Relaxed structures from a DFT study of the bcc Mo(110) / 7 atomic planes of Ta-terminated WC-type TaN(0001) / bcc Mo(110) junction

They can include metastable forms and reference structures, such as a clean host or a free molecule. Learned potentials proposed many of the starting structures, and made any amorphous part.

The stack (Mo150N42Ta56), relaxed in r2SCAN under constraints:
248
Lattice="7.735 0 0 0 13.5811 0 0 0 45" pbc="T T F"
Mo 3.867 0 6.5
Mo 6.446 0.905 6.5
Mo 1.289 1.811 6.5
Mo 3.867 2.716 6.5
Mo 6.446 3.622 6.5
Mo 1.289 4.527 6.5
Mo 3.867 5.432 6.5
Mo 6.446 6.338 6.5
Mo 1.289 7.243 6.5
Mo 3.867 8.149 6.5
Mo 6.446 9.054 6.5
Mo 1.289 9.959 6.5
Mo 3.867 10.865 6.5
Mo 6.446 11.77 6.5
Mo 1.289 12.676 6.5
Mo 0 0 8.731
Mo 2.578 0.905 8.731
Mo 5.157 1.811 8.731
Mo 0 2.716 8.731
Mo 2.578 3.622 8.731
Mo 5.157 4.527 8.731
Mo 0 5.432 8.731
Mo 2.578 6.338 8.731
Mo 5.157 7.243 8.731
Mo 0 8.149 8.731
Mo 2.578 9.054 8.731
Mo 5.157 9.959 8.731
Mo 0 10.865 8.731
Mo 2.578 11.77 8.731
Mo 5.157 12.676 8.731
Mo 6.447 6.331 10.95
Mo 6.448 0.901 10.978
Mo 1.295 1.805 10.977
Mo 3.877 2.709 10.973
Mo 6.457 3.614 10.966
Mo 1.298 4.518 10.957
Mo 3.872 5.424 10.951
Mo 1.291 7.24 10.951
Mo 3.869 8.152 10.952
Mo 6.447 9.062 10.952
Mo 1.288 9.968 10.956
Mo 3.863 10.872 10.963
Mo 6.44 11.775 10.97
Mo 1.284 12.677 10.975
Mo 3.866 13.579 10.978
Mo 5.164 7.246 13.142
Mo 7.731 8.148 13.144
Mo 7.727 0.002 13.232
Mo 2.58 0.905 13.233
Mo 5.168 1.809 13.225
Mo 0.019 2.711 13.21
Mo 2.603 3.615 13.194
Mo 5.184 4.523 13.182
Mo 0.025 5.434 13.173
Mo 2.596 6.343 13.157
Mo 2.564 9.053 13.163
Mo 5.138 9.961 13.182
Mo 7.717 10.871 13.196
Mo 2.561 11.777 13.21
Mo 5.143 12.68 13.223
Mo 3.966 2.736 15.447
Mo 6.567 3.634 15.418
Mo 1.406 4.525 15.38
Mo 3.959 5.419 15.357
Mo 6.503 6.322 15.373
Mo 1.32 7.23 15.406
Mo 3.878 8.136 15.407
Mo 6.413 9.052 15.381
Mo 1.204 9.963 15.376
Mo 3.752 10.862 15.405
Mo 6.332 11.764 15.438
Mo 3.828 0.005 15.466
Mo 6.456 0.918 15.467
Mo 1.348 1.829 15.462
Mo 1.204 12.673 15.458
Ta 2.598 0.941 17.786
Ta 5.296 1.9 17.787
Ta 0.266 2.863 17.786
Ta 2.991 3.831 17.785
Ta 5.749 4.799 17.789
Ta 0.807 5.768 17.799
Ta 3.625 6.742 17.806
Ta 6.457 7.715 17.803
Ta 1.56 8.69 17.799
Ta 4.377 9.671 17.791
Ta 7.168 10.656 17.779
Ta 2.191 11.632 17.776
Ta 4.919 12.6 17.78
Ta 7.63 13.563 17.784
N 7.597 9.011 19.249
N 2.654 9.988 19.241
N 5.427 10.962 19.24
N 0.447 11.935 19.246
N 5.927 0.296 19.262
N 0.924 1.264 19.265
N 3.658 2.231 19.267
N 6.397 3.197 19.268
N 1.412 4.161 19.27
N 4.173 5.124 19.272
N 6.947 6.089 19.272
N 1.998 7.06 19.271
N 4.795 8.034 19.264
N 3.191 12.907 19.255
Ta 2.587 0.93 20.68
Ta 5.332 1.9 20.681
Ta 0.345 2.868 20.681
Ta 3.099 3.837 20.682
Ta 5.86 4.807 20.683
Ta 0.894 5.777 20.684
Ta 3.669 6.747 20.685
Ta 6.449 7.719 20.682
Ta 1.496 8.691 20.68
Ta 4.274 9.661 20.678
Ta 7.046 10.631 20.676
Ta 2.074 11.601 20.676
Ta 4.829 12.571 20.677
Ta 7.577 13.541 20.679
N 5.914 0.285 22.123
N 0.926 1.255 22.123
N 3.674 2.225 22.123
N 6.424 3.193 22.124
N 1.445 4.162 22.124
N 4.208 5.131 22.124
N 6.977 6.102 22.124
N 2.017 7.073 22.124
N 4.797 8.044 22.124
N 7.574 9.015 22.124
N 2.614 9.986 22.124
N 5.383 10.955 22.124
N 0.409 11.925 22.124
N 3.164 12.896 22.123
Ta 2.586 0.93 23.567
Ta 5.331 1.9 23.566
Ta 0.344 2.868 23.566
Ta 3.099 3.837 23.566
Ta 5.861 4.806 23.565
Ta 0.895 5.777 23.564
Ta 3.67 6.747 23.564
Ta 6.45 7.719 23.566
Ta 1.497 8.691 23.568
Ta 4.275 9.661 23.57
Ta 7.046 10.631 23.572
Ta 2.074 11.601 23.572
Ta 4.828 12.571 23.57
Ta 7.576 13.542 23.568
N 5.924 0.295 24.985
N 0.921 1.264 24.981
N 3.655 2.231 24.98
N 6.395 3.197 24.979
N 1.411 4.16 24.977
N 4.174 5.123 24.975
N 6.948 6.089 24.976
N 2.001 7.06 24.977
N 4.799 8.034 24.986
N 7.601 9.012 25
N 2.656 9.989 25.008
N 5.427 10.963 25.007
N 0.446 11.936 25.001
N 3.188 12.907 24.991
Ta 0.813 5.769 26.447
Ta 3.633 6.743 26.441
Ta 6.466 7.715 26.445
Ta 1.568 8.691 26.449
Ta 2.59 0.94 26.46
Ta 5.288 1.899 26.46
Ta 0.26 2.862 26.461
Ta 2.988 3.831 26.462
Ta 5.751 4.799 26.457
Ta 4.383 9.674 26.459
Ta 7.169 10.657 26.469
Ta 2.188 11.633 26.471
Ta 4.913 12.6 26.467
Ta 7.624 13.561 26.463
Mo 6.439 0.911 28.781
Mo 1.331 1.821 28.787
Mo 3.948 2.728 28.803
Mo 6.545 3.625 28.834
Mo 1.295 7.222 28.84
Mo 3.852 8.129 28.843
Mo 3.727 10.854 28.838
Mo 6.311 11.756 28.807
Mo 1.187 12.666 28.787
Mo 3.811 13.579 28.781
Mo 1.381 4.516 28.872
Mo 3.932 5.41 28.891
Mo 6.476 6.314 28.871
Mo 6.383 9.045 28.87
Mo 1.176 9.955 28.869
Mo 2.559 0.897 31.015
Mo 5.147 1.801 31.024
Mo 7.732 2.703 31.04
Mo 2.539 11.769 31.036
Mo 5.12 12.672 31.023
Mo 7.705 13.575 31.016
Mo 2.581 3.607 31.056
Mo 5.161 4.516 31.067
Mo 0.002 5.427 31.077
Mo 2.572 6.335 31.094
Mo 5.139 7.238 31.107
Mo 7.707 8.14 31.102
Mo 2.541 9.045 31.082
Mo 5.115 9.953 31.064
Mo 7.694 10.863 31.05
Mo 6.425 0.893 33.271
Mo 1.273 1.797 33.272
Mo 3.855 2.701 33.276
Mo 6.435 3.606 33.284
Mo 1.275 4.51 33.293
Mo 3.849 5.416 33.298
Mo 6.425 6.323 33.299
Mo 1.268 7.233 33.297
Mo 3.847 8.144 33.297
Mo 6.424 9.054 33.296
Mo 1.265 9.96 33.291
Mo 3.84 10.864 33.284
Mo 6.417 11.767 33.278
Mo 1.262 12.669 33.273
Mo 3.843 13.57 33.271
Mo 2.556 0.898 35.518
Mo 5.134 1.803 35.518
Mo 7.712 2.708 35.518
Mo 2.556 3.614 35.518
Mo 5.134 4.519 35.518
Mo 7.712 5.425 35.518
Mo 2.556 6.33 35.518
Mo 5.134 7.236 35.518
Mo 7.712 8.141 35.518
Mo 2.556 9.046 35.518
Mo 5.134 9.952 35.518
Mo 7.712 10.857 35.518
Mo 2.556 11.763 35.518
Mo 5.134 12.668 35.518
Mo 7.712 13.573 35.518
Mo 6.423 0.898 37.749
Mo 1.266 1.803 37.749
Mo 3.845 2.708 37.749
Mo 6.423 3.614 37.749
Mo 1.266 4.519 37.749
Mo 3.845 5.425 37.749
Mo 6.423 6.33 37.749
Mo 1.266 7.236 37.749
Mo 3.845 8.141 37.749
Mo 6.423 9.046 37.749
Mo 1.266 9.952 37.749
Mo 3.845 10.857 37.749
Mo 6.423 11.763 37.749
Mo 1.266 12.668 37.749
Mo 3.845 13.573 37.749

The stack (Mo150N42Ta56), relaxed in r2SCAN under constraints:
248
Lattice="7.735 0 0 0 13.5811 0 0 0 45" pbc="T T F"
Mo 3.867 0 6.5
Mo 6.446 0.905 6.5
Mo 1.289 1.811 6.5
Mo 3.867 2.716 6.5
Mo 6.446 3.622 6.5
Mo 1.289 4.527 6.5
Mo 3.867 5.432 6.5
Mo 6.446 6.338 6.5
Mo 1.289 7.243 6.5
Mo 3.867 8.149 6.5
Mo 6.446 9.054 6.5
Mo 1.289 9.959 6.5
Mo 3.867 10.865 6.5
Mo 6.446 11.77 6.5
Mo 1.289 12.676 6.5
Mo 0 0 8.731
Mo 2.578 0.905 8.731
Mo 5.157 1.811 8.731
Mo 0 2.716 8.731
Mo 2.578 3.622 8.731
Mo 5.157 4.527 8.731
Mo 0 5.432 8.731
Mo 2.578 6.338 8.731
Mo 5.157 7.243 8.731
Mo 0 8.149 8.731
Mo 2.578 9.054 8.731
Mo 5.157 9.959 8.731
Mo 0 10.865 8.731
Mo 2.578 11.77 8.731
Mo 5.157 12.676 8.731
Mo 3.865 10.873 10.949
Mo 3.856 0.008 10.968
Mo 6.437 0.912 10.974
Mo 1.284 1.817 10.977
Mo 3.867 2.72 10.978
Mo 6.449 3.623 10.977
Mo 1.294 4.525 10.974
Mo 3.873 5.427 10.968
Mo 6.449 6.33 10.961
Mo 1.289 7.234 10.955
Mo 3.866 8.142 10.952
Mo 6.444 9.053 10.952
Mo 1.288 9.964 10.951
Mo 6.44 11.779 10.952
Mo 1.279 12.685 10.959
Mo 2.579 9.054 13.141
Mo 5.146 9.955 13.145
Mo 7.712 0.006 13.199
Mo 2.561 0.909 13.215
Mo 5.148 1.812 13.229
Mo 0.001 2.716 13.234
Mo 2.588 3.619 13.23
Mo 5.172 4.522 13.22
Mo 0.017 5.425 13.205
Mo 2.597 6.333 13.192
Mo 5.174 7.243 13.177
Mo 0.011 8.15 13.156
Mo 7.714 10.861 13.162
Mo 2.552 11.77 13.176
Mo 5.13 12.681 13.185
Mo 3.986 5.438 15.428
Mo 6.556 6.338 15.395
Mo 1.36 7.239 15.372
Mo 3.885 8.155 15.389
Mo 6.427 9.067 15.41
Mo 1.252 9.973 15.397
Mo 3.8 10.882 15.363
Mo 6.345 11.781 15.361
Mo 1.168 12.673 15.391
Mo 3.75 13.565 15.429
Mo 6.357 0.886 15.453
Mo 1.244 1.794 15.464
Mo 3.872 2.706 15.467
Mo 6.5 3.619 15.465
Mo 1.385 4.531 15.454
Ta 2.351 0.777 17.787
Ta 5.053 1.738 17.788
Ta 0.016 2.697 17.786
Ta 2.721 3.656 17.783
Ta 5.437 4.62 17.779
Ta 0.438 5.59 17.776
Ta 3.206 6.569 17.781
Ta 6.006 7.555 17.793
Ta 1.096 8.534 17.799
Ta 3.935 9.509 17.804
Ta 6.763 10.481 17.805
Ta 1.839 11.455 17.795
Ta 4.622 12.423 17.787
Ta 7.369 13.391 17.785
N 2.183 5.287 19.243
N 4.943 6.26 19.238
N 7.722 7.235 19.241
N 3.964 0.442 19.268
N 6.701 1.409 19.268
N 1.699 2.377 19.266
N 4.432 3.345 19.261
N 7.17 4.315 19.253
N 2.784 8.213 19.252
N 5.587 9.19 19.266
N 0.646 10.163 19.271
N 3.427 11.133 19.271
N 6.197 12.096 19.272
N 1.219 13.059 19.27
Ta 2.283 0.772 20.682
Ta 5.029 1.741 20.682
Ta 0.039 2.711 20.681
Ta 2.785 3.681 20.68
Ta 5.536 4.651 20.677
Ta 0.559 5.621 20.675
Ta 3.326 6.592 20.675
Ta 6.101 7.561 20.678
Ta 1.146 8.532 20.679
Ta 3.927 9.504 20.681
Ta 6.706 10.475 20.684
Ta 1.743 11.446 20.683
Ta 4.508 12.416 20.683
Ta 7.266 13.385 20.683
N 3.937 0.447 22.125
N 6.686 1.416 22.125
N 1.698 2.386 22.126
N 4.446 3.356 22.126
N 7.199 4.327 22.125
N 2.223 5.297 22.124
N 4.989 6.267 22.123
N 0.027 7.237 22.122
N 2.804 8.208 22.121
N 5.582 9.179 22.122
N 0.625 10.149 22.123
N 3.396 11.12 22.123
N 6.161 12.09 22.124
N 1.185 13.059 22.125
Ta 2.278 0.772 23.567
Ta 5.024 1.741 23.568
Ta 0.034 2.711 23.569
Ta 2.78 3.681 23.571
Ta 5.533 4.651 23.572
Ta 0.559 5.622 23.572
Ta 3.329 6.592 23.569
Ta 6.106 7.561 23.567
Ta 1.152 8.533 23.565
Ta 3.932 9.504 23.562
Ta 6.709 10.475 23.563
Ta 1.744 11.445 23.565
Ta 4.508 12.415 23.566
Ta 7.264 13.384 23.567
N 3.954 0.44 24.981
N 6.689 1.408 24.982
N 1.686 2.376 24.985
N 4.42 3.345 24.992
N 7.162 4.317 25.001
N 2.179 5.289 25.007
N 4.948 6.263 25.007
N 0.001 7.239 25
N 2.803 8.217 24.985
N 5.602 9.192 24.976
N 0.655 10.163 24.975
N 3.431 11.129 24.975
N 6.196 12.092 24.976
N 1.213 13.056 24.98
Ta 6.034 7.561 26.448
Ta 1.134 8.537 26.444
Ta 3.969 9.509 26.44
Ta 6.789 10.483 26.446
Ta 2.322 0.773 26.461
Ta 5.021 1.732 26.461
Ta 7.722 2.692 26.464
Ta 2.696 3.653 26.467
Ta 5.42 4.62 26.471
Ta 0.437 5.595 26.47
Ta 3.221 6.578 26.459
Ta 1.854 11.453 26.457
Ta 4.619 12.421 26.462
Ta 7.349 13.39 26.462
Mo 6.284 0.854 28.788
Mo 1.175 1.764 28.782
Mo 3.804 2.676 28.781
Mo 6.428 3.59 28.787
Mo 1.305 4.5 28.805
Mo 3.891 5.403 28.836
Mo 3.768 8.127 28.844
Mo 6.323 9.034 28.838
Mo 1.073 12.632 28.837
Mo 3.668 13.529 28.804
Mo 6.444 6.302 28.868
Mo 1.238 7.21 28.871
Mo 1.144 9.942 28.868
Mo 3.688 10.847 28.891
Mo 6.238 11.741 28.874
Mo 2.471 0.875 31.025
Mo 5.058 1.778 31.016
Mo 7.647 2.682 31.015
Mo 2.497 3.585 31.023
Mo 5.079 4.487 31.035
Mo 7.658 5.393 31.049
Mo 7.62 13.553 31.041
Mo 2.503 6.303 31.063
Mo 5.077 7.211 31.081
Mo 7.646 8.116 31.101
Mo 2.479 9.019 31.107
Mo 5.046 9.921 31.095
Mo 7.616 10.829 31.078
Mo 2.457 11.74 31.067
Mo 5.037 12.649 31.057
Mo 6.344 0.879 33.272
Mo 1.192 1.783 33.271
Mo 3.774 2.686 33.271
Mo 6.355 3.588 33.273
Mo 1.2 4.49 33.278
Mo 3.778 5.392 33.284
Mo 6.353 6.296 33.291
Mo 1.194 7.202 33.296
Mo 3.771 8.112 33.297
Mo 6.35 9.023 33.297
Mo 1.193 9.933 33.299
Mo 3.769 10.84 33.299
Mo 6.343 11.746 33.293
Mo 1.183 12.651 33.284
Mo 3.762 13.555 33.277
Mo 2.484 0.872 35.518
Mo 5.062 1.778 35.518
Mo 7.64 2.683 35.518
Mo 2.484 3.588 35.518
Mo 5.062 4.494 35.518
Mo 7.64 5.399 35.518
Mo 2.484 6.305 35.518
Mo 5.062 7.21 35.518
Mo 7.64 8.115 35.518
Mo 2.484 9.021 35.518
Mo 5.062 9.926 35.518
Mo 7.64 10.832 35.518
Mo 2.484 11.737 35.518
Mo 5.062 12.642 35.518
Mo 7.64 13.548 35.518
Mo 6.351 0.872 37.749
Mo 1.195 1.778 37.749
Mo 3.773 2.683 37.749
Mo 6.351 3.588 37.749
Mo 1.195 4.494 37.749
Mo 3.773 5.399 37.749
Mo 6.351 6.305 37.749
Mo 1.195 7.21 37.749
Mo 3.773 8.115 37.749
Mo 6.351 9.021 37.749
Mo 1.195 9.926 37.749
Mo 3.773 10.832 37.749
Mo 6.351 11.737 37.749
Mo 1.195 12.642 37.749
Mo 3.773 13.548 37.749

One of the parted halves (Mo75N42Ta56), relaxed in r2SCAN with the first 30 atoms held:
173
Lattice="7.735 0 0 0 13.5811 0 0 0 45" pbc="T T F"
Mo 3.867 0 6.5
Mo 6.446 0.905 6.5
Mo 1.289 1.811 6.5
Mo 3.867 2.716 6.5
Mo 6.446 3.622 6.5
Mo 1.289 4.527 6.5
Mo 3.867 5.432 6.5
Mo 6.446 6.338 6.5
Mo 1.289 7.243 6.5
Mo 3.867 8.149 6.5
Mo 6.446 9.054 6.5
Mo 1.289 9.959 6.5
Mo 3.867 10.865 6.5
Mo 6.446 11.77 6.5
Mo 1.289 12.676 6.5
Mo 0 0 8.731
Mo 2.578 0.905 8.731
Mo 5.157 1.811 8.731
Mo 0 2.716 8.731
Mo 2.578 3.622 8.731
Mo 5.157 4.527 8.731
Mo 0 5.432 8.731
Mo 2.578 6.338 8.731
Mo 5.157 7.243 8.731
Mo 0 8.149 8.731
Mo 2.578 9.054 8.731
Mo 5.157 9.959 8.731
Mo 0 10.865 8.731
Mo 2.578 11.77 8.731
Mo 5.157 12.676 8.731
Mo 6.449 0.901 10.978
Mo 1.296 1.805 10.977
Mo 3.878 2.71 10.973
Mo 6.458 3.614 10.965
Mo 1.298 4.519 10.956
Mo 3.872 5.424 10.951
Mo 6.448 6.331 10.95
Mo 1.291 7.241 10.952
Mo 3.87 8.152 10.952
Mo 6.447 9.062 10.953
Mo 1.288 9.968 10.957
Mo 3.863 10.872 10.965
Mo 6.44 11.775 10.971
Mo 1.286 12.677 10.976
Mo 3.867 13.579 10.978
Mo 5.163 7.246 13.142
Mo 7.731 8.148 13.147
Mo 7.73 0.002 13.233
Mo 2.584 0.906 13.233
Mo 5.171 1.81 13.224
Mo 0.021 2.712 13.209
Mo 2.605 3.617 13.193
Mo 5.185 4.525 13.182
Mo 0.025 5.435 13.172
Mo 2.595 6.343 13.155
Mo 2.565 9.053 13.166
Mo 5.139 9.961 13.185
Mo 7.719 10.872 13.198
Mo 2.563 11.778 13.212
Mo 5.145 12.68 13.225
Mo 3.973 2.736 15.446
Mo 6.569 3.633 15.414
Mo 1.404 4.525 15.378
Mo 3.956 5.418 15.36
Mo 6.5 6.322 15.381
Mo 1.32 7.23 15.41
Mo 3.876 8.137 15.405
Mo 6.408 9.053 15.378
Mo 1.201 9.963 15.378
Mo 3.753 10.862 15.41
Mo 6.337 11.765 15.441
Mo 3.837 0.008 15.466
Mo 6.466 0.92 15.467
Mo 1.357 1.831 15.461
Mo 1.213 12.676 15.46
Ta 2.62 0.952 17.787
Ta 5.32 1.911 17.789
Ta 0.293 2.874 17.789
Ta 3.023 3.843 17.79
Ta 5.786 4.81 17.795
Ta 0.848 5.78 17.805
Ta 3.667 6.753 17.81
Ta 6.498 7.725 17.804
Ta 1.599 8.701 17.798
Ta 4.412 9.683 17.787
Ta 7.198 10.667 17.775
Ta 2.216 11.643 17.774
Ta 4.942 12.611 17.778
Ta 7.653 13.573 17.783
N 7.631 9.022 19.246
N 2.684 9.999 19.237
N 5.453 10.974 19.236
N 0.471 11.947 19.243
N 5.952 0.308 19.262
N 0.952 1.276 19.267
N 3.689 2.243 19.27
N 6.431 3.208 19.273
N 1.448 4.172 19.276
N 4.211 5.134 19.278
N 6.985 6.1 19.276
N 2.035 7.07 19.274
N 4.831 8.044 19.263
N 3.215 12.919 19.253
Ta 2.616 0.942 20.68
Ta 5.365 1.911 20.683
Ta 0.382 2.88 20.686
Ta 3.139 3.849 20.688
Ta 5.901 4.818 20.689
Ta 0.934 5.788 20.69
Ta 3.707 6.758 20.688
Ta 6.483 7.729 20.683
Ta 1.526 8.701 20.678
Ta 4.301 9.671 20.674
Ta 7.07 10.641 20.67
Ta 2.097 11.612 20.67
Ta 4.853 12.583 20.673
Ta 7.603 13.553 20.677
N 5.939 0.296 22.121
N 0.958 1.266 22.125
N 3.713 2.235 22.129
N 6.47 3.205 22.131
N 1.494 4.174 22.133
N 4.257 5.144 22.133
N 7.023 6.115 22.132
N 2.057 7.085 22.129
N 4.828 8.055 22.125
N 7.599 9.026 22.12
N 2.632 9.996 22.117
N 5.398 10.966 22.115
N 0.425 11.936 22.115
N 3.183 12.907 22.118
Ta 2.618 0.94 23.57
Ta 5.377 1.91 23.572
Ta 0.401 2.88 23.575
Ta 3.162 3.851 23.576
Ta 5.924 4.821 23.577
Ta 0.953 5.792 23.576
Ta 3.719 6.762 23.575
Ta 6.485 7.732 23.572
Ta 1.517 8.703 23.568
Ta 4.283 9.673 23.566
Ta 7.047 10.643 23.564
Ta 2.075 11.612 23.564
Ta 4.836 12.582 23.565
Ta 7.595 13.551 23.567
N 5.934 0.295 24.977
N 0.958 1.265 24.979
N 3.718 2.235 24.982
N 6.478 3.205 24.983
N 1.505 4.176 24.984
N 4.267 5.146 24.985
N 7.031 6.117 24.983
N 2.061 7.087 24.982
N 4.826 8.058 24.979
N 7.592 9.028 24.976
N 2.621 9.997 24.974
N 5.385 10.967 24.973
N 0.412 11.936 24.973
N 3.174 12.906 24.975
Ta 2.616 0.941 26.447
Ta 5.376 1.911 26.45
Ta 6.483 7.736 26.448
Ta 1.512 8.706 26.446
Ta 4.276 9.676 26.444
Ta 7.039 10.645 26.443
Ta 2.067 11.614 26.443
Ta 4.829 12.583 26.444
Ta 7.59 13.553 26.445
Ta 0.402 2.882 26.451
Ta 3.164 3.853 26.452
Ta 5.926 4.824 26.453
Ta 0.954 5.795 26.452
Ta 3.718 6.766 26.451

One of the parted halves (Mo75), relaxed in r2SCAN with the first 30 atoms held:
75
Lattice="7.735 0 0 0 13.5811 0 0 0 45" pbc="T T F"
Mo 2.556 0.898 35.518
Mo 5.134 1.803 35.518
Mo 7.712 2.708 35.518
Mo 2.556 3.614 35.518
Mo 5.134 4.519 35.518
Mo 7.712 5.425 35.518
Mo 2.556 6.33 35.518
Mo 5.134 7.236 35.518
Mo 7.712 8.141 35.518
Mo 2.556 9.046 35.518
Mo 5.134 9.952 35.518
Mo 7.712 10.857 35.518
Mo 2.556 11.763 35.518
Mo 5.134 12.668 35.518
Mo 7.712 13.573 35.518
Mo 6.423 0.898 37.749
Mo 1.266 1.803 37.749
Mo 3.845 2.708 37.749
Mo 6.423 3.614 37.749
Mo 1.266 4.519 37.749
Mo 3.845 5.425 37.749
Mo 6.423 6.33 37.749
Mo 1.266 7.236 37.749
Mo 3.845 8.141 37.749
Mo 6.423 9.046 37.749
Mo 1.266 9.952 37.749
Mo 3.845 10.857 37.749
Mo 6.423 11.763 37.749
Mo 1.266 12.668 37.749
Mo 3.845 13.573 37.749
Mo 6.423 0.899 28.921
Mo 1.267 1.804 28.92
Mo 3.844 2.709 28.92
Mo 6.423 3.615 28.92
Mo 1.265 4.52 28.921
Mo 3.844 5.425 28.921
Mo 6.423 6.331 28.921
Mo 1.267 7.236 28.92
Mo 3.845 8.141 28.921
Mo 6.422 9.047 28.92
Mo 1.266 9.952 28.92
Mo 3.845 10.857 28.92
Mo 6.423 11.763 28.92
Mo 1.266 12.668 28.921
Mo 3.844 13.574 28.921
Mo 2.555 0.898 31.045
Mo 5.134 1.803 31.045
Mo 7.712 2.709 31.045
Mo 2.556 3.614 31.045
Mo 5.134 4.519 31.045
Mo 7.712 5.425 31.045
Mo 2.556 6.33 31.045
Mo 5.134 7.236 31.044
Mo 7.712 8.141 31.045
Mo 2.555 9.047 31.045
Mo 5.134 9.952 31.045
Mo 7.712 10.857 31.044
Mo 2.555 11.763 31.045
Mo 5.134 12.668 31.044
Mo 7.712 13.574 31.044
Mo 6.423 0.898 33.287
Mo 1.266 1.803 33.287
Mo 3.845 2.709 33.287
Mo 6.423 3.614 33.287
Mo 1.266 4.52 33.287
Mo 3.845 5.425 33.287
Mo 6.423 6.33 33.287
Mo 1.266 7.236 33.287
Mo 3.845 8.141 33.287
Mo 6.423 9.047 33.287
Mo 1.266 9.952 33.287
Mo 3.845 10.857 33.287
Mo 6.423 11.763 33.287
Mo 1.266 12.668 33.287
Mo 3.844 13.573 33.287
